Relaxed crystal structures

TiFeP (Pnma), relaxed in r2SCAN:
{"group": "Pnma", "cell": {"a": 5.961, "b": 3.599, "c": 6.816}, "sites": [["Ti", "4c", 0.0219, 0.25, 0.681], ["Fe", "4c", 0.148, 0.25, 0.0612], ["P", "4c", 0.2736, 0.25, 0.3788]]}

TiFeP (Pnma), no spin, relaxed in r2SCAN:
{"group": "Pnma", "cell": {"a": 5.973, "b": 3.601, "c": 6.726}, "sites": [["Ti", "4c", 0.0188, 0.25, 0.6836], ["Fe", "4c", 0.1477, 0.25, 0.0617], ["P", "4c", 0.2763, 0.25, 0.3807]]}

TiRuP (Pnma), no spin, relaxed in r2SCAN:
{"group": "Pnma", "cell": {"a": 6.169, "b": 3.754, "c": 7.093}, "sites": [["Ti", "4c", 0.0255, 0.25, 0.6783], ["Ru", "4c", 0.1548, 0.25, 0.0599], ["P", "4c", 0.2702, 0.25, 0.3746]]}

TiIrP (Pnma), no spin, relaxed in r2SCAN:
{"group": "Pnma", "cell": {"a": 6.267, "b": 3.716, "c": 7.133}, "sites": [["Ti", "4c", 0.0265, 0.25, 0.6728], ["Ir", "4c", 0.1459, 0.25, 0.066], ["P", "4c", 0.2565, 0.25, 0.3769]]}

TiReP (Pnma), no spin, relaxed in r2SCAN:
{"group": "Pnma", "cell": {"a": 6.054, "b": 3.861, "c": 7.277}, "sites": [["Ti", "4c", 0.0273, 0.25, 0.673], ["Re", "4c", 0.1601, 0.25, 0.0534], ["P", "4c", 0.2754, 0.25, 0.3661]]}

TiRhP (Pnma), no spin, relaxed in r2SCAN:
{"group": "Pnma", "cell": {"a": 6.232, "b": 3.675, "c": 7.163}, "sites": [["Ti", "4c", 0.0286, 0.25, 0.6757], ["Rh", "4c", 0.1455, 0.25, 0.0645], ["P", "4c", 0.2551, 0.25, 0.3762]]}

TiOsSi (Pnma), no spin, relaxed in r2SCAN:
{"group": "Pnma", "cell": {"a": 6.071, "b": 3.955, "c": 7.269}, "sites": [["Ti", "4c", 0.019, 0.25, 0.68], ["Os", "4c", 0.1699, 0.25, 0.0507], ["Si", "4c", 0.2827, 0.25, 0.3687]]}

TiWP (Pnma), relaxed in PBEsol:
{"group": "Pnma", "cell": {"a": 6.588, "b": 3.305, "c": 7.861}, "sites": [["Ti", "4c", 0.0333, 0.25, 0.667], ["W", "4c", 0.1469, 0.25, 0.0604], ["P", "4c", 0.2587, 0.25, 0.3533]]}
